Relaxed point defects in MgC5N2Be12 (R-3m)

Each is one defect in a periodic cell, named by the atoms that it adds and removes. Nearby atoms may have rearranged, and its site needn't be the most stable one. Unless it was free, the lattice is the bulk crystal's, which may come from another functional.

One interstitial H atom (Be384C160HMg32N64, charge +1), loosely relaxed in r2SCAN+rVV10:
641
Lattice="-12.0972 0 0 -6.0486 -10.4764 0 -6.0486 3.4921 35.0148" pbc="T T T"
Be -16.633 -9.604 0.632
Be -13.609 -9.604 0.632
Be -10.585 -9.604 0.632
Be -7.56 -9.604 0.632
Be -15.121 -6.984 0.632
Be -12.097 -6.985 0.632
Be -9.073 -6.984 0.632
Be -6.048 -6.984 0.632
Be -13.609 -4.365 0.632
Be -10.585 -4.365 0.632
Be -7.56 -4.365 0.632
Be -4.536 -4.365 0.632
Be -12.097 -1.746 0.632
Be -9.073 -1.746 0.632
Be -6.048 -1.746 0.632
Be -3.024 -1.746 0.632
C -15.121 -8.731 1.252
C -12.097 -8.731 1.252
C -9.073 -8.731 1.252
C -6.048 -8.731 1.252
C -13.609 -6.112 1.252
C -10.585 -6.112 1.252
C -7.56 -6.112 1.252
C -4.536 -6.112 1.252
C -12.097 -3.493 1.252
C -9.073 -3.493 1.252
C -6.048 -3.493 1.252
C -3.024 -3.493 1.252
C -10.585 -0.874 1.252
C -7.561 -0.874 1.252
C -4.536 -0.874 1.252
C -1.512 -0.874 1.252
Be -16.633 -7.858 1.877
Be -13.609 -7.858 1.877
Be -10.585 -7.858 1.877
Be -7.561 -7.858 1.877
Be -15.121 -5.239 1.877
Be -12.097 -5.239 1.877
Be -9.073 -5.239 1.877
Be -6.048 -5.239 1.877
Be -13.609 -2.62 1.877
Be -10.585 -2.62 1.877
Be -7.561 -2.62 1.877
Be -4.536 -2.62 1.877
Be -12.097 -0.001 1.877
Be -9.073 -0.001 1.877
Be -6.048 -0.001 1.877
Be -3.024 -0.001 1.877
Be -15.12 -8.731 3.131
Be -12.096 -8.731 3.131
Be -9.072 -8.731 3.131
Be -6.047 -8.731 3.131
Be -13.608 -6.112 3.131
Be -10.584 -6.112 3.131
Be -7.559 -6.112 3.131
Be -4.535 -6.112 3.131
Be -12.096 -3.492 3.131
Be -9.072 -3.492 3.131
Be -6.047 -3.492 3.131
Be -3.023 -3.492 3.131
Be -10.584 -0.873 3.131
Be -7.56 -0.873 3.131
Be -4.535 -0.873 3.131
Be -1.511 -0.873 3.131
C -16.632 -7.858 3.753
C -13.608 -7.858 3.753
C -10.584 -7.858 3.753
C -7.56 -7.858 3.753
C -15.12 -5.239 3.753
C -12.096 -5.239 3.753
C -9.072 -5.239 3.753
C -6.047 -5.239 3.753
C -13.608 -2.62 3.753
C -10.584 -2.62 3.753
C -7.56 -2.62 3.753
C -4.535 -2.62 3.753
C -12.096 -0.001 3.753
C -9.072 -0.001 3.753
C -6.047 -0.001 3.753
C -3.023 -0.001 3.753
Be -16.632 -9.604 4.375
Be -13.608 -9.604 4.375
Be -10.584 -9.604 4.375
Be -7.56 -9.604 4.375
Be -15.12 -6.985 4.375
Be -12.096 -6.985 4.375
Be -9.072 -6.985 4.375
Be -6.047 -6.985 4.375
Be -13.608 -4.366 4.375
Be -10.584 -4.366 4.375
Be -7.56 -4.366 4.375
Be -4.535 -4.366 4.375
Be -12.096 -1.747 4.375
Be -9.072 -1.747 4.375
Be -6.047 -1.747 4.375
Be -3.023 -1.747 4.375
Be -16.631 -7.858 5.629
Be -13.607 -7.858 5.629
Be -10.583 -7.858 5.629
Be -7.558 -7.858 5.629
Be -15.119 -5.239 5.629
Be -12.095 -5.239 5.629
Be -9.071 -5.239 5.629
Be -6.046 -5.239 5.629
Be -13.607 -2.62 5.629
Be -10.583 -2.62 5.629
Be -7.558 -2.62 5.629
Be -4.534 -2.62 5.629
Be -12.095 0 5.629
Be -9.071 -0.001 5.629
Be -6.046 -0.001 5.629
Be -3.022 -0.001 5.629
C -16.631 -9.604 6.253
C -13.607 -9.604 6.253
C -10.583 -9.604 6.253
C -7.559 -9.604 6.253
C -15.119 -6.985 6.253
C -12.095 -6.985 6.253
C -9.071 -6.985 6.253
C -6.046 -6.985 6.253
C -13.607 -4.366 6.253
C -10.583 -4.366 6.253
C -7.558 -4.366 6.253
C -4.534 -4.366 6.253
C -12.095 -1.747 6.253
C -9.071 -1.747 6.253
C -6.046 -1.747 6.253
C -3.022 -1.747 6.253
Be -18.143 -8.732 6.874
Be -15.119 -8.731 6.874
Be -12.095 -8.731 6.874
Be -9.071 -8.731 6.874
Be -16.631 -6.112 6.874
Be -13.607 -6.112 6.874
Be -10.583 -6.112 6.874
Be -7.558 -6.112 6.874
Be -15.119 -3.493 6.874
Be -12.095 -3.493 6.874
Be -9.071 -3.493 6.874
Be -6.046 -3.493 6.874
Be -13.607 -0.874 6.874
Be -10.583 -0.874 6.874
Be -7.558 -0.874 6.874
Be -4.534 -0.874 6.874
Be -16.63 -9.604 8.128
Be -13.606 -9.604 8.127
Be -10.582 -9.604 8.127
Be -7.557 -9.604 8.128
Be -15.118 -6.985 8.127
Be -12.094 -6.985 8.127
Be -9.07 -6.985 8.127
Be -6.045 -6.985 8.127
Be -13.606 -4.366 8.127
Be -10.582 -4.366 8.127
Be -7.557 -4.366 8.127
Be -4.533 -4.366 8.127
Be -12.094 -1.747 8.128
Be -9.07 -1.747 8.128
Be -6.045 -1.747 8.127
Be -3.021 -1.747 8.127
C -18.143 -8.732 8.755
C -15.118 -8.732 8.754
C -12.094 -8.732 8.754
C -9.07 -8.732 8.754
C -16.631 -6.113 8.754
C -13.606 -6.112 8.754
C -10.582 -6.112 8.754
C -7.557 -6.113 8.754
C -15.118 -3.493 8.754
C -12.094 -3.493 8.754
C -9.07 -3.493 8.754
C -6.045 -3.493 8.754
C -13.606 -0.874 8.755
C -10.582 -0.874 8.754
C -7.558 -0.874 8.754
C -4.533 -0.874 8.754
Be -16.631 -7.859 9.374
Be -13.606 -7.859 9.374
Be -10.582 -7.859 9.374
Be -7.558 -7.859 9.374
Be -15.119 -5.24 9.374
Be -12.094 -5.24 9.374
Be -9.07 -5.24 9.374
Be -6.046 -5.24 9.374
Be -13.606 -2.621 9.374
Be -10.582 -2.621 9.374
Be -7.558 -2.621 9.374
Be -4.534 -2.621 9.374
Be -12.094 -0.002 9.375
Be -9.07 -0.002 9.374
Be -6.045 -0.002 9.374
Be -3.021 -0.001 9.374
Be -18.142 -8.732 10.628
Be -15.118 -8.732 10.627
Be -12.093 -8.732 10.627
Be -9.069 -8.732 10.627
Be -16.63 -6.112 10.627
Be -13.606 -6.112 10.626
Be -10.581 -6.112 10.627
Be -7.557 -6.112 10.627
Be -15.118 -3.493 10.627
Be -12.093 -3.493 10.627
Be -9.069 -3.493 10.627
Be -6.045 -3.493 10.627
Be -13.605 -0.874 10.627
Be -10.582 -0.874 10.627
Be -7.557 -0.874 10.627
Be -4.533 -0.874 10.627
C -16.631 -7.859 11.258
C -13.606 -7.859 11.257
C -10.581 -7.859 11.258
C -7.557 -7.859 11.259
C -15.118 -5.24 11.257
C -12.094 -5.24 11.257
C -9.069 -5.24 11.257
C -6.045 -5.24 11.258
C -13.606 -2.62 11.258
C -10.582 -2.62 11.258
C -7.557 -2.621 11.257
C -4.533 -2.621 11.258
C -12.094 -0.002 11.259
C -9.07 -0.002 11.258
C -6.045 -0.002 11.258
C -3.021 -0.002 11.259
Be -18.143 -6.986 11.873
Be -15.119 -6.986 11.871
Be -12.094 -6.986 11.871
Be -9.069 -6.986 11.872
Be -16.631 -4.367 11.872
Be -13.606 -4.367 11.871
Be -10.582 -4.367 11.871
Be -7.558 -4.367 11.872
Be -15.119 -1.748 11.873
Be -12.094 -1.748 11.873
Be -9.07 -1.748 11.873
Be -6.046 -1.748 11.872
Be -13.606 0.871 11.874
Be -10.582 0.871 11.873
Be -7.557 0.871 11.871
Be -4.533 0.871 11.872
Be -19.653 -7.857 13.134
Be -16.63 -7.858 13.133
Be -13.606 -7.859 13.131
Be -10.58 -7.859 13.132
Be -18.142 -5.238 13.133
Be -15.118 -5.239 13.131
Be -12.093 -5.239 13.131
Be -9.068 -5.238 13.132
Be -16.631 -2.62 13.132
Be -13.605 -2.62 13.133
Be -10.581 -2.621 13.133
Be -7.559 -2.62 13.133
Be -15.118 -0.002 13.134
Be -12.094 -0.001 13.135
Be -9.068 -0.001 13.133
Be -6.044 -0.004 13.132
N -18.143 -6.986 13.63
N -15.119 -6.986 13.627
N -12.094 -6.987 13.626
N -9.07 -6.986 13.629
N -16.631 -4.366 13.628
N -13.607 -4.367 13.626
N -10.583 -4.369 13.627
N -7.558 -4.367 13.628
N -6.047 -1.75 13.628
N -15.119 -1.749 13.631
N -12.094 -1.748 13.63
N -9.072 -1.748 13.63
N -13.608 0.871 13.631
N -10.582 0.87 13.63
N -7.556 0.871 13.627
N -4.534 0.87 13.629
Mg -18.142 -8.731 14.993
Mg -15.114 -8.732 14.99
Mg -12.093 -8.731 14.991
Mg -9.07 -8.73 14.995
Mg -16.628 -6.109 14.992
Mg -13.604 -6.112 14.985
Mg -10.581 -6.113 14.992
Mg -7.558 -6.109 14.993
Mg -15.118 -3.496 14.992
Mg -12.093 -3.496 14.991
Mg -9.07 -3.496 14.993
Mg -6.047 -3.494 14.996
Mg -13.606 -0.875 14.994
Mg -10.58 -0.874 14.995
Mg -7.557 -0.874 14.993
Mg -4.537 -0.875 14.993
N -19.651 -7.861 16.395
N -16.626 -7.856 16.383
N -13.603 -7.855 16.385
N -10.58 -7.858 16.389
N -18.14 -5.24 16.391
N -15.115 -5.239 16.387
N -12.093 -5.241 16.387
N -9.067 -5.239 16.39
N -16.628 -2.619 16.389
N -13.605 -2.622 16.387
N -10.58 -2.622 16.387
N -7.558 -2.62 16.389
N -15.114 0 16.393
N -12.092 0 16.394
N -9.066 0.001 16.387
N -6.043 -0.001 16.389
Be -18.139 -6.983 16.861
Be -15.11 -6.981 16.854
Be -12.096 -6.985 16.855
Be -9.073 -6.984 16.86
Be -16.63 -4.366 16.863
Be -13.606 -4.376 16.854
Be -10.582 -4.373 16.859
Be -7.556 -4.366 16.864
Be -15.12 -1.752 16.861
Be -12.092 -1.748 16.863
Be -9.069 -1.748 16.863
Be -6.047 -1.75 16.863
Be -13.6 0.867 16.866
Be -10.58 0.871 16.862
Be -7.553 0.874 16.858
Be -4.537 0.873 16.86
Be -13.601 -7.855 18.126
Be -10.59 -7.851 18.124
Be -19.658 -7.845 18.124
Be -16.603 -7.846 18.111
Be -18.139 -5.235 18.134
Be -15.115 -5.241 18.128
Be -12.094 -5.244 18.127
Be -9.071 -5.236 18.131
Be -16.634 -2.621 18.132
Be -13.602 -2.645 18.115
Be -10.578 -2.632 18.123
Be -7.557 -2.622 18.133
Be -15.132 -0.003 18.123
Be -12.084 -0.005 18.137
Be -9.057 0.005 18.123
Be -6.048 -0.001 18.13
N -18.142 -6.978 18.621
N -15.116 -6.985 18.617
N -12.094 -6.988 18.617
N -9.069 -6.984 18.619
N -16.629 -4.365 18.621
N -13.607 -4.369 18.615
N -10.584 -4.369 18.618
N -7.557 -4.37 18.623
N -15.127 -1.752 18.62
N -12.094 -1.756 18.62
N -9.064 -1.75 18.62
N -6.048 -1.748 18.622
N -13.595 0.863 18.646
N -10.575 0.877 18.62
N -7.556 0.873 18.617
N -4.536 0.871 18.619
Mg -13.655 -0.951 19.935
Mg -15.141 1.756 19.948
Mg -12.054 1.821 19.934
Mg -19.665 -6.097 20.005
Mg -16.624 -6.096 19.999
Mg -13.605 -6.111 19.996
Mg -10.589 -6.11 19.998
Mg -18.143 -3.492 20.005
Mg -15.126 -3.503 20
Mg -12.09 -3.509 19.991
Mg -9.064 -3.501 20.004
Mg -16.653 -0.875 20.003
Mg -10.531 -0.904 19.962
Mg -7.548 -0.874 20.006
Mg -9.052 1.748 19.991
Mg -6.052 1.749 19.998
H -12.742 0.379 21.144
N -19.683 -7.864 21.4
N -16.641 -7.866 21.378
N -13.608 -7.853 21.384
N -10.587 -7.854 21.388
N -18.145 -5.246 21.389
N -15.12 -5.237 21.384
N -12.098 -5.237 21.384
N -9.072 -5.24 21.39
N -16.626 -2.614 21.39
N -13.603 -2.606 21.382
N -10.571 -2.638 21.389
N -7.554 -2.622 21.391
N -11.895 -0.12 21.379
N -15.13 0.025 21.399
N -9.05 0.001 21.39
N -6.046 0.004 21.391
Be -18.138 -6.98 21.885
Be -15.115 -6.983 21.873
Be -12.103 -6.981 21.874
Be -9.101 -6.959 21.879
Be -19.656 -4.365 21.881
Be -16.631 -4.367 21.879
Be -13.608 -4.372 21.873
Be -10.581 -4.37 21.876
Be -15.123 -1.759 21.886
Be -12.07 -1.825 21.879
Be -9.06 -1.754 21.881
Be -6.048 -1.748 21.881
Be -10.505 0.888 21.879
Be -7.557 0.872 21.875
Be -4.572 0.884 21.88
Be -14.026 1.112 22.029
Be -16.63 -7.855 23.144
Be -13.609 -7.858 23.141
Be -10.596 -7.85 23.147
Be -18.144 -5.231 23.146
Be -15.121 -5.238 23.141
Be -12.095 -5.237 23.141
Be -9.073 -5.229 23.149
Be -16.639 -2.623 23.146
Be -13.609 -2.624 23.146
Be -7.557 -2.621 23.149
Be -6.056 -0.003 23.15
Be -19.638 -7.784 23.198
Be -10.568 -2.628 23.151
Be -15.174 -0.053 23.197
Be -12.085 -0.006 23.155
Be -9.056 -0.009 23.152
C -13.622 0.88 23.735
C -21.172 -6.976 23.766
C -18.143 -6.978 23.763
C -15.124 -6.985 23.755
C -12.098 -6.984 23.76
C -19.657 -4.363 23.765
C -16.635 -4.365 23.76
C -13.61 -4.364 23.756
C -10.584 -4.365 23.764
C -15.126 -1.752 23.764
C -18.148 -1.748 23.765
C -12.096 -1.748 23.756
C -9.07 -1.748 23.763
C -16.642 0.87 23.767
C -10.583 0.873 23.757
C -7.561 0.873 23.763
Be -19.66 -6.084 24.414
Be -16.633 -6.108 24.394
Be -13.61 -6.112 24.39
Be -10.588 -6.105 24.398
Be -18.147 -3.492 24.399
Be -15.125 -3.496 24.395
Be -12.097 -3.496 24.395
Be -9.071 -3.492 24.401
Be -16.659 -0.886 24.414
Be -13.61 -0.884 24.392
Be -10.581 -0.876 24.394
Be -7.561 -0.876 24.401
Be -9.07 1.746 24.394
Be -6.056 1.744 24.398
Be -15.141 1.756 24.399
Be -12.09 1.75 24.392
Be -15.122 -6.983 25.647
Be -12.1 -6.983 25.649
Be -13.61 -4.366 25.647
Be -12.096 -1.749 25.649
Be -13.618 0.878 25.648
Be -10.582 0.873 25.649
Be -21.174 -6.978 25.655
Be -18.145 -6.98 25.653
Be -19.659 -4.357 25.659
Be -16.635 -4.364 25.65
Be -10.586 -4.364 25.651
Be -18.153 -1.75 25.659
Be -15.125 -1.749 25.654
Be -9.073 -1.746 25.653
Be -16.642 0.873 25.655
Be -7.563 0.873 25.651
C -19.66 -6.108 26.268
C -16.635 -6.111 26.264
C -13.612 -6.111 26.263
C -10.588 -6.11 26.267
C -18.148 -3.492 26.269
C -15.124 -3.492 26.265
C -12.099 -3.492 26.264
C -9.075 -3.491 26.268
C -16.638 -0.874 26.268
C -13.612 -0.87 26.256
C -10.587 -0.873 26.263
C -7.563 -0.873 26.269
C -15.125 1.747 26.261
C -12.101 1.746 26.256
C -9.075 1.746 26.265
C -6.052 1.747 26.268
Be -21.174 -5.236 26.901
Be -18.147 -5.236 26.9
Be -15.123 -5.239 26.896
Be -12.1 -5.238 26.897
Be -19.662 -2.618 26.904
Be -16.637 -2.621 26.9
Be -13.611 -2.621 26.895
Be -10.587 -2.619 26.898
Be -18.151 0 26.901
Be -15.125 0 26.896
Be -12.099 0 26.892
Be -9.075 0 26.898
Be -16.639 2.621 26.898
Be -13.612 2.621 26.896
Be -10.585 2.619 26.895
Be -7.563 2.62 26.897
Be -13.611 -0.872 28.149
Be -12.099 1.746 28.149
Be -19.659 -6.109 28.152
Be -16.634 -6.111 28.151
Be -13.611 -6.111 28.151
Be -10.588 -6.11 28.152
Be -18.148 -3.492 28.154
Be -15.123 -3.492 28.151
Be -12.099 -3.492 28.151
Be -9.075 -3.491 28.154
Be -16.636 -0.873 28.152
Be -10.587 -0.872 28.151
Be -7.563 -0.872 28.154
Be -15.124 1.747 28.151
Be -9.074 1.747 28.151
Be -6.051 1.747 28.152
C -21.172 -5.238 28.767
C -18.147 -5.238 28.767
C -15.123 -5.238 28.766
C -12.1 -5.238 28.766
C -19.66 -2.619 28.769
C -16.636 -2.619 28.767
C -13.611 -2.618 28.764
C -10.587 -2.619 28.766
C -18.148 0 28.767
C -15.123 0 28.764
C -12.1 0 28.763
C -9.075 0 28.766
C -16.635 2.619 28.766
C -13.611 2.619 28.764
C -10.588 2.619 28.764
C -7.563 2.619 28.766
Be -21.172 -6.984 29.396
Be -18.148 -6.985 29.396
Be -15.123 -6.984 29.396
Be -12.1 -6.984 29.397
Be -19.66 -4.365 29.398
Be -16.635 -4.366 29.397
Be -13.611 -4.366 29.396
Be -10.588 -4.365 29.397
Be -18.148 -1.746 29.398
Be -15.123 -1.746 29.396
Be -12.099 -1.746 29.396
Be -9.076 -1.746 29.398
Be -16.636 0.873 29.396
Be -13.611 0.873 29.395
Be -10.587 0.873 29.396
Be -7.563 0.873 29.397
Be -13.61 -2.619 30.65
Be -12.099 0 30.65
Be -13.61 2.619 30.65
Be -10.586 2.619 30.65
Be -21.171 -5.238 30.651
Be -18.147 -5.238 30.651
Be -15.122 -5.238 30.65
Be -12.099 -5.238 30.651
Be -19.659 -2.619 30.652
Be -16.635 -2.619 30.651
Be -10.587 -2.619 30.651
Be -18.147 0 30.651
Be -15.123 0 30.65
Be -9.075 0 30.651
Be -16.635 2.619 30.65
Be -7.562 2.619 30.651
C -21.171 -6.985 31.266
C -18.147 -6.985 31.266
C -15.123 -6.985 31.266
C -12.099 -6.985 31.266
C -19.659 -4.366 31.267
C -16.635 -4.366 31.267
C -13.611 -4.365 31.266
C -10.587 -4.365 31.267
C -18.147 -1.746 31.267
C -15.123 -1.746 31.266
C -12.099 -1.746 31.266
C -9.075 -1.746 31.267
C -16.635 0.873 31.266
C -13.611 0.873 31.265
C -10.587 0.873 31.266
C -7.562 0.873 31.267
Be -22.684 -6.112 31.895
Be -19.659 -6.112 31.895
Be -16.635 -6.112 31.895
Be -13.611 -6.112 31.895
Be -21.172 -3.493 31.895
Be -18.147 -3.493 31.895
Be -15.123 -3.493 31.895
Be -12.099 -3.493 31.895
Be -19.659 -0.874 31.895
Be -16.635 -0.874 31.895
Be -13.611 -0.874 31.894
Be -10.587 -0.874 31.895
Be -18.147 1.746 31.895
Be -15.123 1.745 31.895
Be -12.099 1.745 31.894
Be -9.074 1.746 31.895
Be -21.17 -6.985 33.149
Be -18.146 -6.985 33.149
Be -15.122 -6.984 33.149
Be -12.098 -6.984 33.149
Be -19.658 -4.365 33.149
Be -16.634 -4.365 33.149
Be -13.61 -4.365 33.149
Be -10.586 -4.365 33.149
Be -18.146 -1.746 33.149
Be -15.122 -1.746 33.149
Be -12.098 -1.746 33.149
Be -9.074 -1.746 33.149
Be -16.634 0.873 33.149
Be -13.61 0.873 33.149
Be -10.586 0.873 33.149
Be -7.561 0.873 33.149
C -22.683 -6.112 33.767
C -19.659 -6.112 33.767
C -16.634 -6.112 33.766
C -13.61 -6.112 33.766
C -21.171 -3.493 33.767
C -18.146 -3.493 33.767
C -15.122 -3.493 33.767
C -12.098 -3.493 33.766
C -19.659 -0.874 33.767
C -16.634 -0.874 33.767
C -13.61 -0.873 33.766
C -10.586 -0.874 33.766
C -18.146 1.745 33.767
C -15.122 1.745 33.766
C -12.098 1.745 33.766
C -9.074 1.746 33.767
Be -21.171 -5.239 34.393
Be -18.146 -5.239 34.393
Be -15.122 -5.239 34.393
Be -12.098 -5.239 34.393
Be -19.658 -2.62 34.393
Be -16.634 -2.62 34.393
Be -13.61 -2.62 34.393
Be -10.586 -2.62 34.393
Be -18.146 -0.001 34.393
Be -15.122 -0.001 34.393
Be -12.098 -0.001 34.393
Be -9.074 -0.001 34.393
Be -16.634 2.618 34.393
Be -13.61 2.618 34.393
Be -10.586 2.618 34.393
Be -7.561 2.618 34.393
